Relaxed structures from a DFT study of a Si dangling bond (backed by two Si and one Ge, a model of the Pb1 centre) near the interface of SiO2 on Si0.5Ge0.5(001) strained to Si

They can include metastable forms and reference structures, such as a clean host or a free molecule. Learned potentials proposed many of the starting structures, and made any amorphous part.

A reaction's end (Ge44H7O69Si89, charge +1), relaxed in r2SCAN:
209
Lattice="10.8886 0 0 0 10.8886 0 0.5626 0.159 30.5215" pbc="T T T"
O 2.863 8.15 0.14
O 8.377 2.661 0.256
Si 4.397 4.135 0.631
Si 1.691 7.075 0.583
Si 3.933 9.313 0.623
Si 1.318 1.226 0.703
Si 9.135 9.093 0.74
Si 7.283 1.534 0.761
Si 9.449 3.775 0.833
Si 7.498 7.339 0.752
Si 2.8 5.386 1.867
Ge 5.621 8.22 1.936
Ge 5.72 2.788 2.049
Si 8.311 5.487 1.99
Ge 0.136 8.222 1.958
Si 2.811 10.869 2.002
Si 8.28 10.81 2.114
Ge 0.11 2.626 2.169
Ge 4.206 6.757 3.298
Ge 4.218 1.378 3.355
Si 1.534 4.074 3.39
Ge 9.712 6.783 3.421
Si 1.489 9.542 3.423
Ge 9.624 1.257 3.549
Si 7.021 4.151 3.466
Si 6.879 9.543 3.478
Si 2.878 8.166 4.736
Si 2.889 2.756 4.785
Si 8.324 2.755 4.847
Ge 0.171 5.387 4.844
Ge 5.557 5.427 4.825
Si 8.306 8.182 4.789
Ge 0.146 10.799 4.923
Ge 5.532 10.888 4.864
Ge 1.549 1.373 6.216
Ge 6.966 1.384 6.236
Si 4.197 4.077 6.228
Si 9.662 4.06 6.249
Ge 1.571 6.805 6.203
Ge 6.973 6.815 6.216
Si 4.156 9.502 6.21
Si 9.612 9.477 6.265
Ge 5.591 2.766 7.646
Si 2.871 5.415 7.635
Si 8.299 5.398 7.615
Ge 0.152 8.157 7.63
Ge 5.577 8.206 7.627
Si 2.841 10.845 7.62
Si 8.289 10.857 7.637
Ge 0.16 2.736 7.654
Ge 4.189 1.351 9.001
Si 1.546 4.073 9.041
Ge 9.649 6.759 9.02
Si 1.512 9.516 9.034
Si 6.95 9.54 9.044
Ge 9.634 1.344 9.053
Si 6.983 4.086 9.055
Ge 4.206 6.801 9.052
Si 2.89 2.736 10.429
Ge 11.034 5.374 10.443
Si 2.856 8.203 10.445
Si 8.3 8.161 10.386
Ge 5.554 10.886 10.44
Si 8.308 2.745 10.469
Ge 5.602 5.413 10.469
Ge 11.025 10.835 10.458
Ge 1.573 1.338 11.83
Ge 1.534 6.775 11.834
Si 9.598 9.482 11.802
Si 4.173 9.567 11.846
Ge 6.911 1.399 11.871
Si 4.21 4.064 11.855
Si 9.667 4.061 11.873
Ge 7.011 6.807 11.861
Ge 11.087 2.713 13.24
Si 2.905 5.416 13.249
Ge 10.96 8.124 13.195
Ge 5.591 8.242 13.189
Si 8.212 10.793 13.169
Si 8.346 5.405 13.28
Si 2.872 10.879 13.322
Ge 5.542 2.787 13.359
Ge 9.663 1.2 14.48
Si 1.634 4.011 14.65
Ge 4.265 6.854 14.61
Si 1.474 9.425 14.551
Si 6.996 4.147 14.713
Ge 9.641 6.786 14.74
Si 6.92 9.52 14.672
Ge 4.184 1.378 14.828
Si 8.333 2.61 15.904
Si 10.956 10.682 15.878
Ge 0.299 5.43 16.049
Si 2.822 8.167 15.976
Ge 5.807 5.734 16.114
Si 8.246 8.209 16.098
Si 3.055 2.972 16.25
Ge 5.629 10.866 16.179
O 1.099 0.835 16.618
Si 10.18 3.512 16.887
H 8.116 5.368 16.933
H 8.819 5.222 17.165
Si 7.335 1.12 17.433
Si 4.277 4.584 17.375
Si 1.892 6.572 17.422
Si 3.969 9.622 17.376
Si 9.448 9.711 17.366
Si 0.825 1.967 17.742
O 2.298 2.648 17.732
Ge 6.902 7.216 17.827
O 3.107 5.607 17.935
O 8.442 10.901 17.917
H 3.042 10.596 18.014
O 5.102 3.977 18.637
O 6.852 1.984 18.721
O 1.134 7.171 18.722
O 10.026 8.923 18.68
Si 5.313 8.596 18.931
O 11.158 1.247 19.059
Si 6.402 3.387 19.394
O 7.665 4.423 19.393
O 9.621 6.371 19.431
Si 10.655 7.634 19.448
Si 8.039 6 19.664
O 5.934 9.883 19.756
O 4.735 7.561 20.066
Si 10.936 1.246 20.665
O 5.925 3.103 20.892
O 11.046 8.112 20.937
O 9.352 1.207 21.042
O 0.733 2.6 21.175
O 7.776 6.294 21.246
O 0.709 10.758 21.222
O 4.66 0.818 21.305
Si 5.649 10.435 21.263
O 3.318 3.035 21.477
Si 4.757 2.376 21.744
Si 4.575 7.689 21.683
O 1.609 4.978 21.928
Si 10.939 9.425 21.883
O 7.053 10.921 21.869
O 3.054 7.286 22.041
Si 8.611 0.258 22.146
Si 1.841 3.362 22.068
O 4.95 9.22 22.085
O 9.358 9.709 22.119
O 5.556 6.687 22.473
Si 7.048 6.113 22.695
Si 2.346 6.081 22.858
O 7.017 4.558 23.158
O 5.229 2.554 23.28
O 0.792 9.156 23.279
O 8.774 0.94 23.589
O 1.616 2.797 23.559
O 3.5 5.253 23.635
O 7.75 6.977 23.868
O 1.352 6.694 23.965
Si 6.233 3.51 24.126
H 2.048 3.209 24.315
Si 0.684 8.074 24.475
O 10.041 7.766 24.799
Si 8.106 1.199 25.031
O 7.232 2.56 24.962
O 5.371 4.376 25.188
Si 3.94 5.116 25.175
Si 8.603 7.222 25.224
O 7.188 10.8 25.435
O 2.772 4.183 25.816
O 1.4 8.65 25.782
O 4.04 6.568 25.858
O 8.738 5.811 26.025
O 9.327 1.423 26.063
O 7.955 8.358 26.187
O 5.437 8.828 26.215
Si 6.882 9.549 26.43
H 2.857 10.625 26.403
O 0.778 2.67 26.666
Si 4.549 7.666 26.936
Si 2.168 9.455 26.955
Si 2.053 3.551 27.119
Si 10.175 2.232 27.166
O 9.385 3.614 27.502
Si 8.989 5.191 27.501
O 3.262 8.409 27.581
O 3.14 2.612 27.855
O 5.299 4.168 27.93
O 6.924 10.165 27.935
O 5.427 6.85 28.038
O 1.642 4.774 28.082
O 1.101 9.957 28.068
O 10.203 6.04 28.196
O 5.412 1.463 28.253
O 7.621 5.357 28.342
O 10.374 1.199 28.407
Si 4.592 2.828 28.527
Si 6.037 5.458 28.605
Si 6.172 0.234 28.999
Si 0.6 5.532 29.05
Si 11.028 10.762 29.087
O 9.911 9.742 29.687
O 1.421 6.722 29.779
H 7.758 7.27 29.844
O 5.099 10.224 29.821
O 7.26 0.908 29.981
O 4.443 3.123 30.116
O 10.927 4.468 30.12
H 2.443 2.273 30.21
O 5.768 5.384 30.212
O 0.953 0.305 30.415

A reaction's end (Ge44H7O69Si89, charge +1), relaxed in r2SCAN:
209
Lattice="10.8886 0 0 0 10.8886 0 0.5626 0.159 30.5215" pbc="T T T"
O 2.871 8.157 0.139
O 8.376 2.669 0.262
Si 4.381 4.113 0.627
Si 1.706 7.08 0.59
Si 3.943 9.317 0.624
Si 1.311 1.214 0.677
Si 9.139 9.07 0.742
Si 7.29 1.533 0.764
Si 7.492 7.333 0.759
Si 9.439 3.775 0.87
Si 2.801 5.382 1.864
Ge 5.62 8.222 1.94
Ge 5.707 2.773 2.041
Si 8.295 5.487 2.004
Ge 0.138 8.213 1.961
Si 2.812 10.877 1.988
Si 8.289 10.806 2.103
Ge 0.115 2.611 2.166
Ge 4.201 6.759 3.292
Ge 4.21 1.377 3.353
Si 1.528 4.075 3.381
Ge 9.706 6.783 3.422
Si 1.484 9.551 3.409
Ge 9.621 1.253 3.545
Si 6.998 4.148 3.459
Si 6.879 9.551 3.47
Si 2.87 8.174 4.72
Si 2.885 2.765 4.775
Si 8.315 2.759 4.831
Ge 0.165 5.388 4.836
Ge 5.546 5.432 4.817
Si 8.304 8.193 4.778
Ge 0.144 10.802 4.916
Ge 5.528 10.893 4.856
Ge 1.54 1.385 6.2
Ge 6.956 1.397 6.224
Si 4.186 4.088 6.219
Si 9.651 4.066 6.233
Ge 1.56 6.819 6.188
Ge 6.967 6.827 6.194
Si 4.146 9.51 6.193
Si 9.605 9.488 6.255
Ge 0.151 2.748 7.636
Ge 5.581 2.781 7.634
Si 2.86 5.431 7.618
Si 8.29 5.416 7.589
Ge 0.144 8.173 7.618
Ge 5.571 8.217 7.601
Si 2.832 10.858 7.599
Si 8.283 10.875 7.62
Ge 4.167 1.369 8.979
Ge 9.625 1.363 9.035
Si 1.534 4.091 9.019
Si 6.972 4.114 9.031
Ge 4.196 6.824 9.025
Ge 9.635 6.777 8.997
Si 1.499 9.543 9.017
Si 6.936 9.558 9.015
Si 2.872 2.755 10.408
Si 8.3 2.778 10.435
Ge 5.587 5.439 10.441
Ge 11.02 5.393 10.414
Si 2.852 8.228 10.417
Si 8.29 8.188 10.356
Ge 5.539 10.901 10.407
Ge 11.018 10.864 10.447
Ge 1.551 1.379 11.826
Ge 6.89 1.427 11.812
Si 4.198 4.09 11.822
Si 9.663 4.08 11.848
Ge 1.523 6.806 11.788
Ge 6.994 6.843 11.825
Si 9.584 9.504 11.775
Si 4.151 9.601 11.826
Si 8.213 10.853 13.111
Ge 11.063 2.747 13.244
Si 2.859 5.415 13.2
Si 8.336 5.446 13.226
Ge 10.967 8.153 13.157
Ge 5.583 8.277 13.17
Ge 5.535 2.801 13.311
Si 2.853 10.921 13.305
Ge 9.586 1.272 14.468
Ge 4.178 6.905 14.528
Si 1.429 9.489 14.53
Si 1.567 4.103 14.646
Si 7.013 4.146 14.637
Si 6.872 9.64 14.613
Ge 9.659 6.798 14.68
Ge 4.144 1.451 14.803
Si 8.367 2.701 15.913
Si 2.77 8.206 15.937
Si 8.338 8.348 15.932
Si 10.914 10.767 15.853
Ge 5.733 5.661 15.966
Ge 11.105 5.423 16.077
Ge 5.61 0.09 16.167
Si 2.996 3.035 16.228
O 1.043 0.964 16.538
Si 10.034 3.659 17.239
Ge 6.717 7.381 17.262
Si 3.958 9.663 17.296
Si 7.318 1.266 17.419
Si 4.208 4.642 17.369
Si 1.802 6.627 17.375
Si 9.421 9.82 17.381
Si 0.769 2.041 17.724
O 2.262 2.698 17.714
O 8.385 0.105 17.905
O 3.055 5.698 17.89
H 3.049 10.589 18.031
H 9.521 4.069 18.559
O 6.885 2.184 18.7
O 5.026 4.075 18.654
O 1.075 7.262 18.681
O 9.94 8.988 18.695
Si 5.317 8.578 18.817
O 11.214 1.192 19.028
Si 6.339 3.533 19.426
O 7.482 4.7 19.509
O 9.594 6.468 19.544
Si 10.631 7.727 19.461
O 5.999 9.829 19.634
H 7.259 7.174 19.816
O 4.773 7.523 19.933
Si 8.143 6.05 20.156
Si 10.986 1.27 20.631
O 5.883 3.132 20.909
O 11.096 8.213 20.927
O 9.406 1.241 21.021
O 0.762 2.655 21.087
O 4.721 0.748 21.196
Si 5.737 10.384 21.151
O 0.77 10.828 21.286
O 3.324 2.915 21.55
Si 4.726 7.609 21.567
Si 4.781 2.281 21.738
O 7.124 10.917 21.735
O 8.257 5.926 21.762
O 1.729 4.985 21.866
Si 10.992 9.488 21.922
Si 1.849 3.362 22.045
O 3.217 7.247 22.002
O 5.119 9.131 21.982
Si 8.648 0.307 22.119
O 5.767 6.567 22.224
O 9.414 9.771 22.169
Si 2.456 6.075 22.814
Si 7.107 5.968 22.911
O 5.279 2.342 23.276
O 0.812 9.159 23.326
O 6.9 4.457 23.423
O 1.497 2.854 23.533
O 8.703 1.024 23.555
O 3.589 5.248 23.628
O 1.433 6.695 23.89
O 7.547 6.933 24.127
H 1.836 3.303 24.315
Si 6.125 3.313 24.261
Si 0.67 8.004 24.452
O 10.015 7.625 24.673
Si 8.119 1.132 25.053
O 7.135 2.411 25.131
Si 3.886 5.048 25.196
O 5.143 4.056 25.3
Si 8.624 7.156 25.319
O 7.315 10.655 25.419
O 2.576 4.296 25.793
O 1.301 8.507 25.837
O 4.158 6.483 25.867
O 9.37 1.39 26.041
O 8.803 5.729 26.073
O 5.546 8.743 26.228
O 8.1 8.302 26.345
H 2.79 10.512 26.277
Si 6.98 9.473 26.481
O 0.781 2.636 26.706
Si 4.617 7.61 26.938
Si 2.15 9.361 26.922
Si 2.041 3.548 27.125
Si 10.183 2.177 27.187
O 3.3 8.357 27.516
O 9.387 3.545 27.567
Si 9.032 5.131 27.558
O 3.221 2.634 27.731
O 6.959 10.162 27.949
O 5.391 4.157 27.954
O 5.467 6.832 28.086
O 1.151 9.903 28.081
O 1.686 4.698 28.19
O 10.258 5.991 28.206
O 5.43 1.452 28.256
O 10.379 1.119 28.403
O 7.68 5.355 28.407
Si 4.627 2.831 28.498
Si 6.092 5.447 28.653
Si 6.191 0.228 29.003
Si 0.636 5.513 29.097
Si 11.052 10.695 29.087
O 9.933 9.675 29.679
O 1.448 6.732 29.777
H 7.753 7.279 29.85
O 5.116 10.216 29.818
O 7.276 0.907 29.981
H 2.406 2.243 30.149
O 4.404 3.136 30.082
O 10.936 4.494 30.188
O 5.795 5.365 30.251
O 0.955 0.259 30.422

A reaction's end (Ge44H7O69Si89, charge +1), relaxed in r2SCAN:
209
Lattice="10.8886 0 0 0 10.8886 0 0.5626 0.159 30.5215" pbc="T T T"
O 2.866 8.144 0.135
O 8.38 2.654 0.251
Si 4.401 4.129 0.627
Si 1.694 7.068 0.58
Si 3.937 9.306 0.619
Si 1.321 1.218 0.698
Si 7.502 7.331 0.749
Si 9.138 9.086 0.736
Si 7.286 1.527 0.757
Si 9.452 3.768 0.83
Si 2.804 5.38 1.863
Ge 5.624 8.214 1.932
Ge 5.723 2.781 2.043
Si 8.315 5.48 1.986
Ge 0.139 8.216 1.953
Si 2.814 10.861 1.998
Si 8.283 10.804 2.11
Ge 0.114 2.619 2.164
Ge 4.21 6.751 3.295
Ge 4.221 1.372 3.351
Si 1.537 4.068 3.386
Ge 9.715 6.776 3.417
Si 1.491 9.536 3.419
Ge 9.627 1.25 3.544
Si 7.024 4.144 3.461
Si 6.882 9.536 3.473
Si 2.881 8.16 4.731
Si 8.327 2.748 4.841
Si 2.893 2.75 4.779
Ge 0.173 5.38 4.839
Ge 5.56 5.42 4.82
Si 8.309 8.176 4.785
Ge 0.149 10.792 4.918
Ge 5.534 10.882 4.86
Ge 1.553 1.366 6.211
Ge 6.969 1.377 6.231
Si 4.2 4.071 6.224
Si 9.665 4.054 6.245
Ge 1.573 6.799 6.199
Ge 6.976 6.809 6.212
Si 4.159 9.495 6.206
Si 9.615 9.47 6.26
Ge 0.163 2.729 7.648
Ge 5.594 2.76 7.641
Si 2.874 5.408 7.63
Si 8.301 5.393 7.611
Ge 0.154 8.151 7.626
Ge 5.58 8.2 7.622
Si 2.845 10.839 7.616
Si 8.292 10.85 7.632
Ge 4.192 1.345 8.997
Ge 9.637 1.338 9.047
Si 1.549 4.066 9.035
Ge 4.209 6.795 9.046
Ge 9.652 6.754 9.017
Si 1.514 9.51 9.029
Si 6.952 9.534 9.04
Si 6.986 4.08 9.051
Si 2.892 2.73 10.424
Ge 11.036 5.367 10.436
Si 2.859 8.197 10.439
Si 8.302 8.156 10.383
Ge 5.558 10.879 10.437
Si 8.311 2.738 10.463
Ge 5.603 5.407 10.463
Ge 11.027 10.828 10.453
Ge 1.576 1.331 11.825
Si 4.211 4.058 11.85
Ge 1.537 6.766 11.826
Si 9.6 9.479 11.8
Si 4.175 9.56 11.841
Ge 6.915 1.393 11.868
Si 9.669 4.055 11.867
Ge 7.012 6.801 11.856
Ge 11.091 2.709 13.232
Si 2.908 5.412 13.243
Ge 10.964 8.117 13.185
Ge 5.591 8.235 13.183
Si 8.216 10.79 13.172
Si 8.347 5.398 13.272
Si 2.874 10.872 13.315
Ge 5.544 2.781 13.353
Ge 9.671 1.202 14.484
Si 1.475 9.416 14.543
Si 1.634 4.008 14.645
Ge 4.266 6.848 14.608
Si 6.992 4.147 14.707
Ge 9.643 6.782 14.728
Si 6.919 9.514 14.667
Ge 4.185 1.371 14.82
Si 8.322 2.607 15.903
Si 10.959 10.668 15.874
Ge 0.299 5.425 16.044
Si 2.822 8.162 15.972
Ge 5.808 5.728 16.107
Si 8.244 8.2 16.09
Si 3.057 2.965 16.24
Ge 5.626 10.858 16.174
O 1.118 0.797 16.626
Si 10.199 3.489 16.849
H 8.732 5.579 17.014
H 8.235 5.029 17.1
Si 7.331 1.108 17.43
Si 4.278 4.578 17.364
Si 1.894 6.566 17.418
Si 3.971 9.612 17.376
Si 9.447 9.7 17.358
Si 0.834 1.947 17.729
O 2.302 2.635 17.724
Ge 6.902 7.2 17.818
O 3.106 5.598 17.93
O 8.441 10.891 17.91
H 3.048 10.584 18.023
O 5.103 3.966 18.625
O 6.851 1.972 18.72
O 1.135 7.163 18.718
O 10.026 8.914 18.673
Si 5.322 8.587 18.925
O 11.148 1.253 19.051
Si 6.401 3.379 19.386
O 7.669 4.412 19.373
O 9.623 6.364 19.428
Si 10.657 7.628 19.443
Si 8.041 5.991 19.655
O 5.941 9.876 19.748
O 4.746 7.553 20.063
Si 10.935 1.246 20.659
O 5.927 3.105 20.887
O 11.048 8.108 20.931
O 9.353 1.208 21.041
O 0.737 2.597 21.168
O 7.774 6.277 21.236
O 0.709 10.756 21.21
O 4.664 0.816 21.291
Si 5.653 10.432 21.254
O 3.322 3.032 21.473
Si 4.76 2.372 21.737
Si 4.581 7.686 21.679
O 1.612 4.976 21.923
Si 10.94 9.423 21.875
O 7.054 10.92 21.862
O 3.06 7.282 22.034
Si 8.612 0.256 22.142
Si 1.844 3.359 22.063
O 4.952 9.218 22.077
O 9.359 9.707 22.111
O 5.562 6.688 22.474
Si 7.052 6.105 22.69
Si 2.35 6.079 22.853
O 7.018 4.552 23.156
O 5.233 2.546 23.274
O 0.794 9.156 23.271
O 8.774 0.935 23.586
O 1.616 2.793 23.553
O 3.502 5.25 23.63
O 7.764 6.968 23.858
O 1.354 6.694 23.957
Si 6.233 3.503 24.123
H 2.046 3.205 24.311
Si 0.689 8.076 24.468
O 10.047 7.769 24.799
Si 8.106 1.192 25.029
O 7.231 2.553 24.96
O 5.369 4.367 25.183
Si 3.94 5.11 25.171
Si 8.61 7.218 25.218
O 7.189 10.792 25.431
O 2.771 4.177 25.809
O 1.411 8.656 25.771
O 4.041 6.561 25.855
O 8.747 5.806 26.018
O 9.328 1.417 26.06
O 7.954 8.35 26.18
O 5.437 8.822 26.212
Si 6.883 9.542 26.426
H 2.865 10.625 26.409
O 0.779 2.663 26.662
Si 4.55 7.66 26.933
Si 2.172 9.453 26.953
Si 2.054 3.545 27.114
Si 10.177 2.226 27.163
O 9.387 3.609 27.498
Si 8.993 5.186 27.496
O 3.262 8.403 27.578
O 3.143 2.607 27.849
O 5.302 4.162 27.925
O 6.926 10.159 27.93
O 5.428 6.844 28.035
O 1.643 4.767 28.077
O 1.1 9.951 28.063
O 5.415 1.457 28.249
O 10.205 6.035 28.194
O 7.623 5.354 28.333
O 10.375 1.193 28.404
Si 4.594 2.822 28.522
Si 6.04 5.453 28.601
Si 6.174 0.228 28.994
Si 0.603 5.526 29.047
Si 11.029 10.755 29.084
O 9.911 9.735 29.682
O 1.425 6.715 29.775
H 7.761 7.26 29.841
O 5.102 10.218 29.817
O 7.263 0.902 29.975
O 4.444 3.119 30.111
O 10.93 4.461 30.117
H 2.447 2.262 30.204
O 5.773 5.378 30.208
O 0.954 0.296 30.412

A reaction's end (Ge44H7O69Si89, charge +1), relaxed in HSE06:
209
Lattice="10.8886 0 0 0 10.8886 0 0.5626 0.159 30.5215" pbc="T T T"
O 2.87 8.15 0.154
O 8.375 2.668 0.272
Si 4.399 4.152 0.632
Si 1.698 7.077 0.594
Si 3.939 9.311 0.636
Si 1.323 1.22 0.71
Si 7.283 1.539 0.768
Si 9.446 3.779 0.849
Si 7.509 7.344 0.775
Si 9.145 9.102 0.751
Si 2.806 5.396 1.878
Ge 5.626 8.222 1.95
Ge 5.716 2.795 2.05
Si 8.312 5.49 2.008
Ge 0.14 8.225 1.967
Si 2.807 10.861 2.013
Si 8.278 10.816 2.119
Ge 0.114 2.625 2.174
Ge 4.206 6.764 3.312
Ge 4.212 1.384 3.357
Si 1.536 4.08 3.395
Ge 9.712 6.79 3.431
Si 1.488 9.543 3.437
Si 7.016 4.156 3.475
Si 6.88 9.551 3.486
Ge 9.621 1.262 3.557
Si 2.877 8.172 4.745
Si 2.887 2.764 4.788
Ge 0.17 5.392 4.848
Ge 5.553 5.431 4.832
Si 8.305 8.192 4.792
Si 8.32 2.763 4.85
Ge 0.142 10.804 4.928
Ge 5.527 10.897 4.866
Ge 1.547 1.379 6.22
Ge 6.96 1.393 6.241
Si 4.189 4.083 6.235
Ge 1.568 6.812 6.21
Ge 6.972 6.823 6.219
Si 4.15 9.512 6.216
Si 9.657 4.067 6.253
Si 9.605 9.484 6.27
Ge 5.581 2.772 7.648
Si 2.865 5.421 7.638
Si 8.293 5.405 7.614
Ge 0.147 8.168 7.63
Ge 5.574 8.215 7.625
Si 2.836 10.851 7.625
Si 8.284 10.865 7.637
Ge 0.157 2.744 7.654
Ge 4.178 1.36 9.01
Si 1.545 4.08 9.044
Ge 9.644 6.767 9.018
Si 1.505 9.525 9.039
Si 6.944 9.551 9.045
Ge 9.627 1.355 9.051
Si 6.972 4.097 9.054
Ge 4.197 6.814 9.05
Si 2.883 2.75 10.437
Ge 11.029 5.383 10.437
Si 2.849 8.213 10.445
Si 8.295 8.171 10.376
Ge 5.548 10.894 10.442
Si 8.293 2.755 10.458
Ge 5.586 5.421 10.464
Ge 11.018 10.849 10.457
Ge 1.562 1.355 11.836
Ge 1.536 6.774 11.834
Ge 6.994 6.823 11.847
Si 9.583 9.494 11.79
Si 4.159 9.579 11.848
Ge 6.909 1.407 11.87
Si 4.205 4.077 11.868
Si 9.651 4.072 11.859
Ge 11.038 2.71 13.229
Ge 10.965 8.144 13.172
Ge 5.575 8.248 13.183
Si 8.209 10.796 13.162
Si 2.893 5.417 13.266
Si 8.321 5.411 13.254
Si 2.862 10.897 13.315
Ge 5.553 2.8 13.365
Ge 9.611 1.224 14.489
Si 1.458 9.452 14.545
Si 1.58 4.007 14.637
Ge 4.275 6.851 14.623
Si 6.999 4.174 14.727
Ge 9.571 6.845 14.696
Si 6.896 9.542 14.658
Ge 4.167 1.404 14.819
Si 8.332 2.634 15.9
Ge 0.389 5.612 15.9
Si 10.941 10.71 15.865
Si 2.851 8.224 15.95
Ge 5.825 5.73 16.13
Si 8.232 8.259 16.09
Si 3.024 2.999 16.227
Ge 5.616 10.895 16.167
O 1.107 0.852 16.586
H 10.371 4.878 17.15
Si 7.306 1.163 17.411
Si 9.952 3.37 17.381
Si 4.238 4.612 17.356
Si 1.907 6.669 17.407
Si 3.998 9.633 17.382
Si 9.434 9.757 17.366
O 2.297 2.663 17.714
Si 0.856 1.935 17.752
Ge 6.942 7.193 17.797
O 3.077 5.653 17.903
O 8.427 10.953 17.898
H 3.068 10.578 18.056
O 5.008 3.97 18.631
O 6.82 2.038 18.691
O 1.1 7.214 18.692
O 9.981 8.942 18.677
H 9.499 3.665 18.753
Si 5.338 8.565 18.917
O 0.375 1.161 19.074
Si 6.318 3.411 19.385
O 7.533 4.496 19.409
O 9.609 6.393 19.444
Si 10.632 7.666 19.443
Si 8.024 6.032 19.674
O 5.945 9.853 19.744
O 4.748 7.54 20.051
Si 10.965 1.217 20.668
O 5.862 3.096 20.877
O 11.05 8.137 20.922
O 9.375 1.167 21.011
O 0.709 2.599 21.167
O 4.674 0.785 21.305
O 7.785 6.322 21.257
Si 5.664 10.406 21.25
O 0.741 10.76 21.279
O 3.284 2.965 21.518
Si 4.58 7.668 21.667
Si 4.738 2.339 21.753
O 7.074 10.885 21.839
O 1.62 4.961 21.919
Si 10.957 9.422 21.905
O 3.061 7.262 22.023
Si 8.624 0.244 22.131
Si 1.812 3.345 22.079
O 4.959 9.195 22.068
O 9.38 9.704 22.143
O 5.558 6.673 22.462
Si 7.048 6.109 22.699
Si 2.354 6.065 22.851
O 7.009 4.551 23.145
O 5.241 2.527 23.275
O 0.807 9.128 23.293
O 8.761 0.952 23.562
O 1.544 2.807 23.57
O 3.502 5.241 23.632
O 7.735 6.96 23.886
O 1.359 6.673 23.954
Si 6.232 3.498 24.115
H 1.971 3.217 24.327
Si 0.685 8.042 24.48
O 10.04 7.731 24.778
O 7.237 2.559 24.949
Si 8.117 1.205 25.016
O 5.361 4.351 25.175
Si 3.943 5.11 25.172
Si 8.602 7.216 25.23
O 7.212 10.805 25.438
O 2.765 4.201 25.823
O 4.071 6.565 25.84
O 1.382 8.607 25.798
O 9.349 1.441 26.028
O 8.738 5.815 26.042
O 7.975 8.372 26.18
O 5.459 8.825 26.212
Si 6.897 9.556 26.431
H 2.83 10.601 26.365
O 0.789 2.677 26.671
Si 4.569 7.661 26.923
Si 2.162 9.433 26.947
Si 2.06 3.559 27.127
Si 10.185 2.231 27.152
O 9.392 3.609 27.497
Si 8.998 5.185 27.511
O 3.277 8.403 27.557
O 3.155 2.624 27.851
O 5.325 4.161 27.934
O 6.919 10.176 27.933
O 5.439 6.84 28.024
O 1.644 4.765 28.103
O 1.109 9.941 28.068
O 10.214 6.029 28.201
O 5.407 1.464 28.278
O 10.375 1.176 28.374
O 7.634 5.355 28.354
Si 4.6 2.836 28.534
Si 6.05 5.457 28.607
Si 6.176 0.236 29.011
Si 0.605 5.53 29.066
Si 11.036 10.756 29.078
O 9.925 9.744 29.698
O 1.43 6.714 29.793
O 5.116 10.222 29.841
H 7.773 7.263 29.869
O 7.264 0.912 29.987
O 4.434 3.152 30.115
O 10.92 4.481 30.14
H 2.487 2.266 30.241
O 5.77 5.395 30.21
O 0.963 0.324 30.391
